Relaxed point defects in BaSr2AlO4F (I4/mcm)

Each is one defect in a periodic cell, named by the atoms that it adds and removes. Nearby atoms may have rearranged, and its site needn't be the most stable one. Unless it was free, the lattice is the bulk crystal's, which may come from another functional.

One O vacancy (Al8Ba8F8O31Sr16, charge +2), relaxed in r2SCAN:
71
Lattice="-6.9011 -6.9011 0 6.9011 -6.9011 0 0 0 11.2063" pbc="T T T"
F 3.451 -10.347 0.006
Sr 4.622 -8.076 0.008
F 0.005 -6.903 0.006
Sr 2.274 -5.733 0.007
O 0.968 -11.335 1.597
O -0.984 -9.384 1.599
O -2.49 -5.941 1.645
O -4.41 -7.862 1.651
O 4.453 -5.9 1.735
O 0.951 -4.414 1.657
O -0.964 -2.501 1.656
O 2.454 -7.898 1.792
Al -0.207 -10.559 2.542
Al -3.45 -6.901 2.804
Ba -0.057 -6.781 2.76
Ba -3.329 -3.508 2.762
Al -0.003 -3.454 2.804
Ba 3.343 -3.403 2.801
Ba 0.049 -0.109 2.799
Al 3.465 -6.887 2.861
O -2.485 -7.853 3.958
O 4.426 -7.838 4.013
O -4.403 -5.936 3.957
O 2.514 -5.927 4.013
O -0.962 -4.412 3.953
O 0.952 -2.499 3.956
O -0.644 -10.998 4.117
F 3.365 -10.31 5.521
F 0.041 -6.986 5.522
Sr -4.62 -8.072 5.619
F 6.897 -6.897 5.593
Sr -2.291 -5.74 5.608
Sr 4.651 -5.701 5.624
Sr 1.159 -4.615 5.62
F 3.457 -3.456 5.591
Sr -1.166 -2.294 5.62
Sr 1.21 -11.602 5.713
Sr -1.25 -9.144 5.712
Sr 2.384 -7.97 5.717
O 0.943 -9.408 7.148
O -0.963 -4.415 7.237
O 0.948 -2.502 7.246
O -0.963 -11.317 7.263
O -2.507 -7.85 7.26
O 4.397 -7.851 7.253
O -4.4 -5.96 7.26
O 2.5 -5.957 7.253
Al 0.016 -10.336 8.376
Al -3.453 -6.905 8.419
Ba -0.008 -6.887 8.416
Al 3.446 -6.906 8.427
Ba -3.436 -3.459 8.411
Al -0.008 -3.46 8.401
Ba 3.417 -3.45 8.405
Ba 0.001 -0.035 8.41
O 0.975 -11.286 9.535
O -0.935 -9.379 9.536
O -4.409 -7.861 9.571
O 2.487 -7.866 9.575
O 4.386 -5.966 9.587
O -2.497 -5.948 9.569
O 0.949 -4.415 9.563
O -0.964 -2.504 9.562
Sr -1.192 -11.545 11.046
Sr 1.174 -9.178 11.176
Sr -2.301 -8.057 11.168
F 6.892 -6.903 11.202
Sr -4.607 -5.754 11.168
Sr -1.161 -4.615 11.17
F 3.449 -3.461 11.202
Sr 1.16 -2.29 11.181

One O vacancy (Al8Ba8F8O31Sr16, charge +1, atomic moments summing to 0.3 μB), relaxed in r2SCAN:
71
Lattice="-6.9011 -6.9011 0 6.9011 -6.9011 0 0 0 11.2063" pbc="T T T"
Sr 4.617 -8.067 0.006
Sr 2.286 -5.736 0.005
O 0.955 -11.32 1.617
O -0.969 -9.398 1.617
O -4.406 -7.858 1.644
O -2.492 -5.944 1.643
O 0.958 -4.405 1.648
O -0.954 -2.494 1.647
O 2.475 -7.877 1.702
O 4.416 -5.938 1.682
Al -0.034 -10.386 2.712
Al -3.451 -6.903 2.802
Al 3.45 -6.903 2.829
Ba -0.036 -6.816 2.77
Ba -3.365 -3.488 2.769
Al 0.006 -3.445 2.802
Ba 3.42 -3.433 2.798
Ba 0.018 -0.031 2.799
O -0.831 -11.184 4.044
O -2.49 -7.854 3.961
O 4.404 -7.856 3.99
O -4.403 -5.942 3.96
O 2.496 -5.949 3.99
O -0.955 -4.405 3.955
O 0.956 -2.494 3.961
F 3.406 -10.334 5.564
Sr -4.621 -8.072 5.61
F 0.019 -6.946 5.564
F 6.896 -6.905 5.602
Sr -2.29 -5.741 5.607
Sr 4.635 -5.719 5.612
Sr 1.16 -4.613 5.612
F 3.448 -3.457 5.602
Sr -1.162 -2.291 5.612
Sr 1.182 -11.578 5.665
Sr -1.225 -9.171 5.665
Sr 2.348 -8.004 5.68
O 0.941 -9.411 7.177
O 4.397 -7.855 7.247
O 2.497 -5.956 7.247
O -0.959 -4.41 7.24
O 0.953 -2.499 7.247
O -0.963 -11.316 7.258
O -2.504 -7.856 7.251
O -4.405 -5.957 7.251
Al 0.006 -10.346 8.389
Al -3.453 -6.905 8.412
Ba -0.006 -6.893 8.409
Al 3.45 -6.902 8.419
Ba -3.441 -3.457 8.41
Al -0.004 -3.455 8.402
Ba 3.434 -3.454 8.413
Ba -0.002 -0.017 8.413
O 0.969 -11.294 9.545
O -0.943 -9.384 9.545
O -4.408 -7.859 9.567
O 2.489 -7.863 9.563
O 4.398 -5.954 9.578
O -2.495 -5.946 9.562
O 0.951 -4.411 9.561
O -0.96 -2.5 9.561
Sr -1.174 -11.525 11.161
Sr 1.171 -9.183 11.187
Sr -2.293 -8.062 11.185
F 0.002 -6.897 11.205
F 6.898 -6.901 11.204
Sr -4.61 -5.744 11.185
Sr -1.159 -4.61 11.181
F 3.451 -3.454 11.204
F -3.445 -3.45 11.204
Sr 1.164 -2.287 11.197

One Ba vacancy (Al8Ba7F8O32Sr16, charge -2), loosely relaxed in r2SCAN:
71
Lattice="-6.9011 -6.9011 0 6.9011 -6.9011 0 0 0 11.2063" pbc="T T T"
Sr -1.148 -11.572 0.095
Sr 4.665 -8.049 0.1
Sr -4.657 -5.76 0.094
Sr 1.153 -2.236 0.096
O 1.029 -11.165 1.61
O -0.951 -9.379 1.624
O -4.258 -7.93 1.615
O 2.479 -7.86 1.629
O -2.471 -5.949 1.629
O 4.263 -5.876 1.614
O 0.954 -4.428 1.621
O -1.021 -2.644 1.611
Al 0.004 -10.335 2.796
Al -3.429 -6.904 2.8
Ba 0.009 -6.901 2.797
Al 3.435 -6.903 2.799
Ba -3.446 -3.451 2.797
Al 0.004 -3.473 2.797
Ba 3.446 -3.456 2.805
O -1.023 -11.163 3.98
O 0.955 -9.379 3.969
O -2.468 -7.857 3.969
O 4.264 -7.93 3.983
O 2.474 -5.952 3.968
O -4.258 -5.877 3.983
O -0.952 -4.43 3.968
O 1.027 -2.641 3.981
Sr 1.151 -11.568 5.5
Sr -4.661 -8.053 5.497
Sr 4.663 -5.755 5.495
Sr -1.148 -2.242 5.496
F -3.447 -10.353 5.628
Sr -1.166 -9.196 5.609
Sr 2.293 -8.07 5.606
F 0.002 -6.903 5.621
Sr -2.29 -5.732 5.608
Sr 1.174 -4.612 5.601
F -3.45 -3.451 5.625
F 0.001 -0.003 5.661
O -0.956 -11.33 7.234
O 4.43 -7.862 7.234
O -4.423 -5.945 7.233
O 0.958 -2.48 7.233
O 0.954 -9.414 7.254
O -2.506 -7.852 7.251
O 2.512 -5.951 7.251
O -0.945 -4.393 7.252
Ba -3.446 -10.351 8.399
Al 0.002 -10.386 8.401
Ba -6.895 -6.902 8.403
Al -3.479 -6.903 8.399
Ba 0.004 -6.905 8.404
Al 3.484 -6.903 8.398
Ba -3.447 -3.457 8.399
Al 0.003 -3.422 8.403
O 2.514 -7.855 9.545
O -2.505 -5.952 9.545
O 0.956 -4.393 9.549
O 0.96 -11.327 9.569
O -0.947 -9.414 9.55
O -4.424 -7.863 9.563
O 4.427 -5.945 9.564
O -0.956 -2.478 9.568
F 0.003 -0.003 11.141
Sr 1.175 -9.191 11.195
Sr -2.293 -8.068 11.192
F 0.002 -6.905 11.184
Sr 2.295 -5.741 11.196
Sr -1.167 -4.615 11.193
F -3.447 -3.454 11.175
F 3.454 -3.454 11.178

One Ba vacancy (Al8Ba7F8O32Sr16, charge -1, atomic moments summing to 0.9 μB), loosely relaxed in r2SCAN:
71
Lattice="-6.9011 -6.9011 0 6.9011 -6.9011 0 0 0 11.2063" pbc="T T T"
Sr -1.15 -11.573 0.085
Sr 4.67 -8.053 0.086
Sr -4.66 -5.755 0.086
Sr 1.157 -2.233 0.084
O 1.023 -11.165 1.61
O -0.952 -9.382 1.631
O -4.259 -7.928 1.616
O 2.479 -7.856 1.633
O -2.474 -5.951 1.629
O 4.262 -5.882 1.612
O 0.952 -4.425 1.624
O -1.021 -2.643 1.614
Al 0.003 -10.34 2.796
Al -3.432 -6.902 2.796
Ba 0.006 -6.9 2.803
Al 3.438 -6.904 2.799
Ba -3.448 -3.456 2.788
Al 0.004 -3.47 2.797
Ba 3.451 -3.456 2.798
O -1.019 -11.163 3.983
O 0.958 -9.385 3.963
O -2.473 -7.856 3.962
O 4.262 -7.931 3.981
O 2.483 -5.951 3.967
O -4.257 -5.881 3.983
O -0.949 -4.422 3.967
O 1.03 -2.644 3.979
Sr 1.15 -11.573 5.512
Sr -4.669 -8.052 5.51
Sr 4.672 -5.755 5.508
Sr -1.146 -2.234 5.511
F -3.447 -10.352 5.623
Sr -1.169 -9.19 5.618
Sr 2.284 -8.072 5.618
F 0.001 -6.904 5.615
Sr -2.281 -5.731 5.615
Sr 1.176 -4.62 5.612
F -3.448 -3.452 5.62
F 0.003 -0.002 5.662
O -0.958 -11.326 7.238
O -2.508 -7.852 7.249
O 4.424 -7.862 7.234
O -4.42 -5.943 7.236
O 0.96 -2.485 7.234
O 0.954 -9.418 7.252
O 2.512 -5.95 7.254
O -0.948 -4.392 7.253
Al 0.002 -10.383 8.402
Ba -3.447 -10.349 8.404
Al -3.477 -6.903 8.4
Ba 0.004 -6.907 8.395
Al 3.482 -6.904 8.399
Ba -3.446 -3.452 8.404
Al 0.003 -3.424 8.402
Ba 0.005 -0.006 8.397
O 2.513 -7.852 9.55
O -2.504 -5.953 9.545
O 0.954 -4.394 9.55
O 0.961 -11.325 9.566
O -0.946 -9.416 9.553
O -4.42 -7.859 9.564
O 4.427 -5.946 9.563
O -0.954 -2.482 9.568
F -6.898 -6.903 11.138
Sr 1.182 -9.189 11.186
Sr -2.289 -8.075 11.184
F 0.002 -6.905 11.187
Sr 2.291 -5.733 11.187
Sr -1.175 -4.618 11.186
F -3.448 -3.452 11.178
F 3.453 -3.454 11.181

One Sr vacancy (Al8Ba8F8O32Sr15, charge -2), loosely relaxed in r2SCAN:
71
Lattice="-6.9011 -6.9011 0 6.9011 -6.9011 0 0 0 11.2063" pbc="T T T"
F -0.045 -6.824 0
F 3.424 -3.457 0.002
F -0.004 -0.024 0.001
O -4.4 -7.849 1.649
O -2.492 -5.948 1.636
O 0.956 -4.411 1.64
O -0.957 -2.494 1.64
O 0.891 -11.452 1.742
O -1.101 -9.46 1.742
O 2.558 -7.793 1.713
O 4.459 -5.895 1.668
Ba 3.35 -10.28 2.699
Ba 0.074 -7.011 2.713
Al -0.031 -10.382 2.798
Al -3.436 -6.889 2.803
Al 3.506 -6.846 2.83
Al -0.014 -3.465 2.798
Ba 3.443 -3.444 2.799
Ba 0.007 -0.009 2.808
O 0.954 -9.404 3.938
O -0.95 -11.301 4.021
O -2.498 -7.847 3.977
O 4.436 -7.823 3.994
O -4.393 -5.948 3.975
O 2.531 -5.914 3.993
O -0.958 -4.412 3.963
O 0.946 -2.508 3.961
Sr 1.164 -11.527 5.599
F -3.463 -10.331 5.604
F 3.43 -10.325 5.601
Sr -1.166 -9.184 5.6
Sr -4.611 -8.057 5.598
Sr 2.298 -8.048 5.599
F -6.881 -6.917 5.604
F 0.028 -6.921 5.603
Sr -2.271 -5.726 5.6
Sr 4.634 -5.722 5.598
Sr 1.146 -4.621 5.6
Sr -1.167 -2.304 5.596
O -0.949 -11.302 7.18
O -2.501 -7.846 7.224
O 4.437 -7.823 7.208
O -4.393 -5.948 7.224
O 2.533 -5.915 7.207
O -0.961 -4.407 7.235
O 0.945 -2.508 7.239
O 0.955 -9.406 7.264
Al -0.031 -10.382 8.404
Ba -3.455 -10.343 8.418
Ba -6.89 -6.908 8.404
Al -3.438 -6.888 8.399
Al 3.506 -6.847 8.371
Al -0.014 -3.466 8.402
Ba 3.347 -10.286 8.505
Ba 0.073 -7.008 8.494
O 0.891 -11.453 9.459
O -1.099 -9.458 9.46
O 2.558 -7.797 9.486
O 4.46 -5.898 9.534
O -4.401 -7.848 9.553
O -2.492 -5.948 9.565
O 0.955 -4.411 9.56
O -0.957 -2.493 9.559
Sr -1.03 -11.375 11.2
Sr -2.226 -8.093 11.202
Sr 4.533 -8.069 11.205
Sr 2.287 -5.819 11.201
Sr -4.634 -5.671 11.202
Sr -1.166 -4.61 11.202
F -3.374 -3.494 11.204
Sr 1.171 -2.284 11.202

One Sr vacancy (Al8Ba8F8O32Sr15, charge -1, atomic moments summing to 0.9 μB), loosely relaxed in r2SCAN:
71
Lattice="-6.9011 -6.9011 0 6.9011 -6.9011 0 0 0 11.2063" pbc="T T T"
Sr -4.634 -5.674 -0.001
Sr -1.158 -4.613 -0.001
F 3.432 -3.459 -0.001
O -4.403 -7.854 1.648
O -2.495 -5.947 1.635
O 0.958 -4.409 1.647
O -0.96 -2.494 1.649
O 0.889 -11.444 1.738
O -1.092 -9.458 1.742
O 2.564 -7.788 1.706
O 4.446 -5.903 1.666
Ba 3.366 -10.29 2.708
Ba 0.063 -6.985 2.702
Al -0.026 -10.379 2.803
Al -3.439 -6.891 2.794
Al 3.504 -6.848 2.839
Al -0.015 -3.466 2.8
Ba 3.432 -3.445 2.8
Ba 0.007 -0.021 2.791
O 0.96 -9.394 3.926
O -0.945 -11.301 4.02
O -2.498 -7.845 3.968
O 4.437 -7.824 3.99
O -4.391 -5.955 3.973
O 2.528 -5.918 3.991
O -0.96 -4.41 3.966
O 0.946 -2.508 3.961
Sr 1.175 -11.517 5.6
F -3.458 -10.326 5.602
F 3.435 -10.329 5.598
Sr -1.167 -9.182 5.601
Sr -4.618 -8.07 5.601
Sr 2.298 -8.056 5.602
F -6.875 -6.911 5.601
F 0.022 -6.918 5.6
Sr -2.272 -5.719 5.601
Sr 4.627 -5.723 5.6
Sr 1.156 -4.621 5.601
Sr -1.174 -2.297 5.603
O -0.947 -11.301 7.184
O -2.499 -7.843 7.232
O 4.436 -7.823 7.211
O -4.394 -5.954 7.233
O 2.527 -5.917 7.21
O -0.962 -4.411 7.238
O 0.946 -2.508 7.239
O 0.957 -9.397 7.27
Al -0.024 -10.38 8.398
Al -3.438 -6.891 8.409
Al 3.502 -6.849 8.363
Al -0.014 -3.466 8.401
Ba 3.43 -3.444 8.405
Ba 0.006 -0.024 8.411
Ba 3.366 -10.286 8.49
Ba 0.066 -6.988 8.498
O 0.894 -11.444 9.462
O -1.091 -9.464 9.461
O 2.564 -7.789 9.498
O 4.45 -5.901 9.531
O -4.4 -7.852 9.558
O -2.492 -5.946 9.565
O 0.958 -4.409 9.554
O -0.959 -2.495 9.554
Sr -1.044 -11.402 11.205
Sr -2.218 -8.083 11.205
Sr 4.548 -8.086 11.203
F -0.042 -6.825 11.204
Sr 2.266 -5.807 11.203
F -3.372 -3.495 11.203
Sr 1.164 -2.285 11.203
F -0.01 -0.021 11.204

One interstitial F atom (Al8Ba8F9O32Sr16, charge -1), loosely relaxed in r2SCAN:
73
Lattice="-6.9011 -6.9011 0 6.9011 -6.9011 0 0 0 11.2063" pbc="T T T"
Sr 4.629 -8.099 0.005
Sr -4.661 -5.732 0.006
Sr 1.133 -2.348 0.004
Sr -1.274 -4.758 0.184
F -1.429 -6.85 1.355
O 0.888 -11.354 1.645
O -1.052 -9.559 1.617
O -4.322 -7.853 1.611
O 4.45 -5.942 1.628
O 2.534 -7.83 1.697
O 0.982 -4.421 1.665
O -0.938 -2.514 1.662
O -3.132 -5.374 1.76
Al -0.063 -10.416 2.795
Ba -3.441 -10.284 2.779
Ba -6.855 -6.926 2.811
Al 3.53 -6.855 2.821
Al -3.462 -6.778 2.774
Al 0.012 -3.473 2.818
Ba 3.35 -10.209 2.873
Ba 0.246 -6.969 2.977
O -2.451 -7.733 3.945
O -0.979 -11.334 4.003
O 0.9 -9.429 3.958
O 4.475 -7.805 3.987
O 2.584 -5.911 4.001
O -0.894 -4.438 4.002
O 0.972 -2.5 3.961
O -4.511 -6.052 4.07
Sr 1.144 -11.542 5.616
F -3.439 -10.334 5.597
Sr -1.171 -9.186 5.598
Sr -4.605 -8.051 5.591
Sr 4.634 -5.752 5.616
Sr -2.297 -5.735 5.581
Sr 1.184 -4.596 5.623
F -3.451 -3.451 5.626
Sr -1.136 -2.305 5.6
F -0.008 -0.028 5.642
Sr 2.322 -8.082 5.668
F 0.044 -6.908 5.654
O -0.949 -11.323 7.225
O 0.958 -9.404 7.223
O -2.49 -7.851 7.234
O 4.418 -7.887 7.225
O 2.514 -5.978 7.245
O 0.94 -2.518 7.219
O -4.413 -5.948 7.265
O -0.955 -4.429 7.268
Al 0.009 -10.371 8.374
Al -3.461 -6.92 8.401
Ba -0.008 -6.892 8.375
Al 3.479 -6.938 8.4
Ba -3.43 -3.484 8.426
Al 0.009 -3.464 8.416
Ba 3.441 -3.486 8.374
Ba 0.015 -0.022 8.396
O 0.957 -11.311 9.537
O -0.965 -9.443 9.515
O -4.436 -7.916 9.508
O 2.567 -7.924 9.543
O 4.428 -5.97 9.54
O 1.021 -4.383 9.536
O -2.519 -5.99 9.589
O -0.933 -2.489 9.557
F 0.252 -6.939 10.918
F 3.424 -10.275 11.129
Sr -2.347 -8.235 11.079
Sr -1.142 -11.549 11.201
Sr 1.159 -9.193 11.191
Sr 2.31 -5.748 11.2
F 3.424 -3.523 11.168
F -0.002 -0.049 11.199

One interstitial O atom (Al8Ba8F8O33Sr16, charge -2), loosely relaxed in r2SCAN:
73
Lattice="-6.9011 -6.9011 0 6.9011 -6.9011 0 0 0 11.2063" pbc="T T T"
Sr 4.638 -8.099 0.006
Sr 2.292 -5.75 0.004
Sr -1.365 -4.848 0.323
O 0.811 -11.406 1.61
O -1.053 -9.596 1.618
O -4.349 -7.838 1.601
O 4.452 -5.942 1.604
O 2.554 -7.832 1.695
O -1.705 -6.838 1.658
O -3.345 -5.199 1.667
O 0.989 -4.412 1.667
O -0.925 -2.498 1.663
Al -3.256 -6.747 2.635
Al -0.076 -10.458 2.792
Ba -3.442 -10.25 2.788
Ba -6.754 -6.921 2.793
Al 3.55 -6.84 2.817
Al 0.014 -3.468 2.814
Ba 3.344 -10.182 2.92
Ba 0.211 -7.04 2.928
O -0.967 -11.37 4.015
O 0.902 -9.479 3.954
O -2.509 -7.841 4.042
O 4.496 -7.784 3.992
O -4.369 -5.995 4.048
O 2.611 -5.888 3.993
O -0.918 -4.411 3.994
O 0.973 -2.506 3.966
Sr -4.56 -8.045 5.543
Sr 1.185 -11.556 5.6
F -3.435 -10.359 5.622
Sr -1.165 -9.197 5.595
Sr 2.315 -8.066 5.649
Sr -2.283 -5.762 5.555
Sr 4.637 -5.754 5.611
Sr 1.189 -4.609 5.601
Sr -1.125 -2.3 5.597
F 0.027 -0.025 5.627
F 3.467 -10.333 5.653
F 0.051 -6.915 5.655
O -0.936 -11.319 7.226
O 0.978 -9.407 7.209
O 4.407 -7.883 7.227
O 2.504 -5.979 7.229
O 0.956 -2.533 7.199
O -2.468 -7.869 7.259
O -4.386 -5.956 7.26
O -0.949 -4.429 7.268
Al 0.024 -10.361 8.365
Al -3.447 -6.933 8.406
Ba -0.012 -6.883 8.412
Al 3.46 -6.928 8.395
Ba -3.401 -3.498 8.416
Al 0.022 -3.463 8.41
Ba 3.451 -3.467 8.389
Ba 0.023 -0.032 8.386
O 0.966 -11.312 9.516
O -0.926 -9.422 9.517
O -4.441 -7.924 9.493
O 2.512 -7.879 9.54
O 4.42 -5.969 9.528
O 1.034 -4.391 9.522
O -0.904 -2.444 9.519
O -2.51 -5.992 9.587
F 3.428 -10.215 11.04
F 0.174 -6.957 11.034
Sr -1.162 -11.548 11.188
Sr 1.169 -9.215 11.193
Sr -2.289 -8.199 11.157
Sr -4.705 -5.769 11.16
F 3.424 -3.518 11.169
Sr 1.128 -2.362 11.202
F -0.026 -0.06 11.175

One interstitial Ba atom (Al8Ba9F8O32Sr16, charge +2), loosely relaxed in r2SCAN:
73
Lattice="-6.9011 -6.9011 0 6.9011 -6.9011 0 0 0 11.2063" pbc="T T T"
F 3.467 -10.328 0.049
Sr -1.204 -4.59 0.028
Sr 1.138 -2.254 0.033
F -0.019 -0.023 0.047
Sr -1.136 -11.605 0.12
Sr 1.24 -9.22 0.108
Sr 4.613 -8.065 0.079
Sr -4.629 -5.723 0.071
Sr 2.286 -5.744 0.09
Ba -2.327 -8.048 0.71
O 1.01 -11.365 1.743
O 2.457 -7.813 1.711
O 4.358 -5.919 1.715
O 0.944 -4.409 1.664
O -0.963 -2.493 1.668
O -0.846 -9.499 1.761
O -4.583 -7.727 1.806
O -2.626 -5.775 1.798
Al -0.014 -3.445 2.817
Al 0.066 -10.418 2.909
Ba 3.455 -10.301 2.872
Ba 0.07 -6.852 2.917
Al 3.431 -6.891 2.868
Ba 6.846 -6.91 2.872
Al -3.6 -6.751 2.946
Ba 3.395 -3.531 2.92
O -2.534 -7.819 3.877
O -0.975 -11.303 4.038
O 0.953 -9.381 4.041
O 4.38 -7.842 4.015
O 2.473 -5.929 4.022
O -0.941 -4.406 3.99
O 0.952 -2.519 3.987
O -4.485 -5.864 4.127
Sr 1.077 -11.433 5.623
Sr -1.212 -9.142 5.579
Sr 2.289 -8.075 5.638
Sr -4.698 -8.02 5.614
F -0.005 -6.87 5.646
F 6.837 -6.901 5.65
Sr -2.332 -5.656 5.62
Sr 4.621 -5.742 5.637
Sr 1.108 -4.554 5.566
F 3.42 -3.443 5.648
Sr -1.179 -2.274 5.615
F 3.445 -10.292 5.658
O -2.696 -7.661 7.111
O -4.583 -5.787 7.135
O -1.023 -11.246 7.327
O 0.875 -9.322 7.338
O 4.427 -7.874 7.29
O 2.542 -5.973 7.298
O -0.949 -4.389 7.273
O 0.941 -2.492 7.274
Al -3.746 -6.612 8.345
Ba 0.346 -6.646 8.337
Ba 3.465 -10.276 8.435
Ba 6.827 -6.92 8.432
Ba 3.225 -3.76 8.357
Al -0.043 -3.402 8.429
Al 0.131 -10.494 8.453
Al 3.515 -6.954 8.471
Sr -2.019 -8.261 9.126
O 1.164 -11.515 9.46
O -4.441 -7.792 9.496
O -2.576 -5.877 9.484
O 2.507 -7.849 9.61
O 4.408 -5.956 9.617
O 0.95 -4.391 9.557
O -0.964 -2.488 9.628
O -0.648 -9.741 9.855
F -0.041 -6.898 11.121
F 3.431 -3.435 11.158

One interstitial Ba atom (Al8Ba9F8O32Sr16, charge +1, atomic moments summing to 0.6 μB), relaxed in r2SCAN:
73
Lattice="-6.9011 -6.9011 0 6.9011 -6.9011 0 0 0 11.2063" pbc="T T T"
Sr 1.184 -9.205 0.023
Sr -1.238 -4.613 0.016
F 3.425 -10.35 0.063
Sr 4.579 -8.061 0.093
F 6.874 -6.908 0.113
Sr 2.268 -5.754 0.094
Sr -4.673 -5.713 0.09
F 3.319 -3.548 0.143
Sr 1.063 -2.275 0.106
Sr -1.176 -11.598 0.154
Ba -2.468 -8.118 0.336
O 0.988 -11.312 1.737
O -0.87 -9.394 1.714
O 2.416 -7.85 1.675
O 4.347 -5.971 1.724
O -2.569 -5.88 1.746
O 0.84 -4.483 1.668
O -1.008 -2.517 1.697
O -4.524 -7.79 1.829
Al -0.067 -3.493 2.831
Ba 3.436 -10.355 2.872
Al 0.041 -10.344 2.877
Ba -0.02 -6.888 2.861
Al 3.388 -6.934 2.851
Ba 6.862 -6.923 2.862
Al -3.505 -6.825 2.938
Ba 3.426 -3.51 2.887
O -0.979 -11.271 3.982
O 4.324 -7.899 4.004
O -2.499 -7.823 4.005
O 2.469 -5.939 3.992
O -0.995 -4.413 4.037
O 0.946 -2.56 3.959
O 0.949 -9.386 4.068
O -4.425 -5.897 4.095
Sr 1.177 -4.518 5.501
Sr 1.114 -11.507 5.616
F -3.455 -10.338 5.612
Sr -1.195 -9.163 5.626
Sr 2.293 -8.078 5.647
Sr -4.688 -8.042 5.597
F 6.871 -6.929 5.57
F 0.096 -6.813 5.558
Sr 4.671 -5.758 5.571
Sr -1.19 -2.302 5.62
F 3.387 -10.337 5.699
Sr -2.283 -5.719 5.754
O -0.883 -11.426 7.216
O 2.892 -5.865 7.21
O 4.479 -7.951 7.289
O -2.889 -7.948 7.291
O -4.565 -5.86 7.264
O -0.994 -4.274 7.319
O 0.904 -2.398 7.26
O 0.66 -9.21 7.481
Ba 0.771 -6.215 8.217
Ba 6.851 -6.899 8.443
Al -3.773 -6.849 8.441
Ba 3.35 -3.513 8.444
Al -0.07 -3.264 8.447
Al -0.033 -10.532 8.464
Ba 3.428 -10.326 8.464
Al 3.665 -6.936 8.465
Sr -1.233 -7.849 8.855
O -2.655 -5.967 9.538
O 1.033 -11.318 9.62
O 2.592 -7.843 9.568
O 0.955 -4.169 9.624
O -1.195 -9.901 9.671
O -4.599 -7.818 9.654
O 4.522 -5.994 9.665
O -1.04 -2.436 9.659
F -0.051 -6.914 11.04

One interstitial Sr atom (Al8Ba8F8O32Sr17, charge +2), loosely relaxed in r2SCAN:
73
Lattice="-6.9011 -6.9011 0 6.9011 -6.9011 0 0 0 11.2063" pbc="T T T"
Sr -1.208 -4.634 0.023
F -0.08 -6.967 0.273
O -1.213 -9.919 1.492
O 1.074 -11.285 1.64
O -4.385 -7.863 1.59
O 4.584 -6.002 1.58
O -0.989 -2.476 1.603
O 2.583 -7.769 1.687
O -2.628 -5.867 1.736
O 1.026 -4.252 1.663
Sr -1.302 -7.881 2.243
Al -0.048 -10.503 2.741
Ba 3.46 -10.312 2.772
Al 3.706 -6.919 2.776
Al -3.703 -6.798 2.827
Ba 3.375 -3.492 2.797
Al -0.019 -3.31 2.805
Ba 0.003 -0.002 2.803
Ba 0.762 -6.299 3.099
O 0.501 -9.04 3.613
O -0.905 -4.349 3.948
O -0.83 -11.396 4.034
O 4.499 -7.921 3.97
O -2.741 -7.83 3.99
O -4.574 -5.88 4.001
O 2.883 -5.824 3.976
O 0.947 -2.414 3.977
F 3.384 -10.334 5.531
F -3.439 -10.33 5.612
Sr -1.174 -9.171 5.613
Sr 2.319 -8.069 5.631
F 0.041 -6.82 5.605
Sr -2.299 -5.7 5.563
Sr -1.169 -2.293 5.632
Sr 1.127 -11.542 5.677
Sr -4.653 -8.039 5.652
Sr 4.687 -5.746 5.661
F -0.011 -0.035 5.683
Sr 1.178 -4.5 5.76
O 0.952 -9.381 7.166
O 4.33 -7.923 7.238
O -2.48 -7.814 7.212
O 2.477 -5.969 7.218
O -4.402 -5.903 7.221
O -0.986 -4.413 7.237
O -0.96 -11.285 7.275
O 0.963 -2.559 7.291
Al -3.463 -6.87 8.342
Al 0.034 -10.321 8.376
Ba -0.019 -6.902 8.383
Al 3.398 -6.945 8.385
Ba -3.447 -3.459 8.4
Al -0.041 -3.492 8.432
Ba 3.455 -3.509 8.354
Ba -0.006 -0.029 8.396
O 1.003 -11.265 9.527
O -0.912 -9.358 9.52
O -4.436 -7.869 9.459
O 4.364 -5.988 9.508
O 2.423 -7.852 9.565
O -2.503 -5.987 9.563
O 0.868 -4.496 9.584
O -0.968 -2.508 9.562
Sr -2.472 -8.178 10.833
Sr -1.143 -11.62 11.048
Sr 2.314 -5.749 11.123
F 3.376 -3.497 11.082
F 3.458 -10.336 11.18
Sr 1.193 -9.212 11.204
Sr 4.627 -8.071 11.157
F -6.851 -6.926 11.153
Sr -4.612 -5.717 11.164
Sr 1.126 -2.297 11.164
